Relaxed surfaces of Cu2CdSnSeS3 (Cm)

Miller indices refer to the conventional cell with roughly a = 8.0 Å, b = 8.1 Å, c = 6.9 Å, beta = 125.6°. A slab's termination, or an adsorbate's site, needn't be the most stable one. Unless it was free, the lattice is the bulk crystal's, which may come from another functional.

A (001) slab (3 Cd, 6 Cu, 9 S, 3 Se and 3 Sn atoms), relaxed in r2SCAN with the first 14 atoms held:
24
Lattice="5.6468 0 0 -0.0021 5.6468 0 0 0 30.9278" pbc="T T F"
S 5.617 2.902 11.56
S 2.9 5.618 11.56
Cu 4.173 1.515 12.706
Cu 1.514 4.174 12.706
Se 0.067 0.067 13.959
S 2.822 2.823 14.018
Sn 1.474 1.474 15.55
Cd 4.244 4.246 15.585
S 2.818 0.103 17.076
S 0.102 2.818 17.076
Cu 4.362 1.374 18.222
Cu 1.372 4.362 18.222
S 0.023 0.023 19.534
Se 2.914 2.915 19.475
Se 3.04 2.772 8.366
Cu 1.403 4.3 8.359
S 5.509 0.097 8.521
Cd 1.435 1.441 10.043
Sn 4.279 4.282 10.038
Cd 1.45 1.445 21.134
Sn 4.321 4.318 21.071
S 3.078 0.105 22.618
S 5.579 2.902 22.621
Cu 1.506 4.325 22.708

A (010) slab (3 Cd, 6 Cu, 9 S, 3 Se and 3 Sn atoms), relaxed in r2SCAN:
24
Lattice="6.7894 0 0 -2.1341 6.4867 0 0 0 26.2081" pbc="T T F"
S 0.096 2.481 6.923
Cu 1.98 2.656 7.851
Sn -0.822 3.246 8.95
Se -1.239 5.766 8.911
S 3.595 2.519 9.225
Cd 3.224 0.076 9.54
S 0.241 2.361 11.008
Cu 2.35 3.271 11.009
Cu 0.17 0.022 11.112
S 2.664 5.549 11.189
Se 3.36 2.476 13.104
Cd -0.907 3.263 13.104
S -0.994 5.827 13.104
Sn 1.391 6.419 13.104
S 2.664 5.549 15.019
Cu 0.17 0.022 15.097
S 0.241 2.361 15.2
Cu 2.35 3.271 15.199
Cd 3.224 0.076 16.668
S 3.595 2.519 16.983
Sn -0.822 3.246 17.258
Se -1.239 5.766 17.297
Cu 1.98 2.656 18.357
S 0.096 2.481 19.285

A (001) slab (3 Cd, 6 Cu, 9 S, 3 Se and 3 Sn atoms), relaxed in r2SCAN with the first 12 atoms held:
24
Lattice="5.6468 0 0 -0.0021 5.6468 0 0 0 29.6751" pbc="T T F"
Cu 4.314 1.327 11.453
Cu 1.325 4.315 11.453
Se 2.866 2.867 12.706
S 5.621 5.623 12.765
Cd 1.398 1.399 14.332
Sn 4.272 4.274 14.298
S 5.617 2.902 15.823
S 2.9 5.618 15.823
Cu 4.173 1.515 16.969
Cu 1.514 4.174 16.969
Se 0.067 0.067 18.222
S 2.822 2.823 18.281
Se 0.054 0.054 7.222
S 2.783 2.784 7.355
Sn 1.443 1.443 8.749
Cd 4.226 4.228 8.766
S 2.764 0.063 10.352
S 0.062 2.764 10.352
Cd 4.243 4.245 19.757
Sn 1.473 1.473 19.949
S 5.523 2.954 21.611
S 2.952 5.524 21.611
Cu 4.247 1.409 22.175
Cu 1.408 4.248 22.175

A (100) slab (4 Cd, 8 Cu, 12 S, 4 Se and 4 Sn atoms), relaxed in r2SCAN with the first 16 atoms held:
32
Lattice="6.7894 0 0 0 7.9873 0 0 0 25.0679" pbc="T T F"
Cu 4.458 2.113 10.433
Cu 4.458 5.874 10.433
Cd 1.18 0 10.478
Sn 1.109 3.994 10.518
Se 5.438 0 11.217
S 5.542 3.994 11.174
S 2.36 2.073 11.391
S 2.36 5.914 11.391
Cu 2.131 1.88 13.677
Cd 5.642 3.994 13.722
Cu 2.131 6.107 13.677
Sn 5.571 0 13.761
S 3.214 0 14.417
Se 3.11 3.994 14.46
S 0.032 1.92 14.635
S 0.032 6.067 14.635
Sn 3.556 0 6.694
S 1.295 0 7.906
Cu 0.072 1.818 7.873
Se 1.049 3.994 7.905
Cd 3.673 3.994 7.878
Cu 0.072 6.169 7.873
S 4.68 1.8 8.156
S 4.68 6.187 8.156
Cu 6.627 2.072 16.984
Sn 3.195 3.994 17.048
Cu 6.627 5.915 16.984
Cd 3.143 0 17.091
S 0.843 3.994 17.682
Se 0.653 0 17.808
S 4.452 2.071 17.779
S 4.452 5.917 17.779

A (10-1) slab (4 Cd, 8 Cu, 12 S, 4 Se and 4 Sn atoms), relaxed in r2SCAN with the first 16 atoms held:
32
Lattice="6.8288 0 0 0 7.9873 0 0 0 24.9862" pbc="T T F"
S 0.246 1.92 10.415
S 0.246 6.067 10.415
S 3.387 3.994 10.549
Se 3.396 0 10.661
Sn 5.854 0 11.33
Cu 2.346 2.113 11.347
Cd 5.839 3.994 11.25
Cu 2.346 5.874 11.347
S 2.6 2.073 13.639
S 2.6 5.914 13.639
S 5.741 0 13.773
Se 5.75 3.994 13.886
Cd 1.364 0 14.475
Cu 4.699 1.88 14.572
Sn 1.379 3.994 14.554
Cu 4.699 6.107 14.572
S 0.921 0 7.341
S 4.703 2.066 7.304
Se 1.031 3.994 7.296
S 4.703 5.922 7.304
Cd 3.343 0 7.89
Cu 0.051 1.905 8.07
Sn 3.464 3.994 8.057
Cu 0.051 6.083 8.07
S 4.95 1.818 16.863
S 4.95 6.169 16.863
S 1.342 3.994 17.044
Cu 0.307 2.018 17.134
Cd 3.88 3.994 17.134
Cu 0.307 5.969 17.134
Se 1.496 0 17.171
Sn 3.913 0 18.361
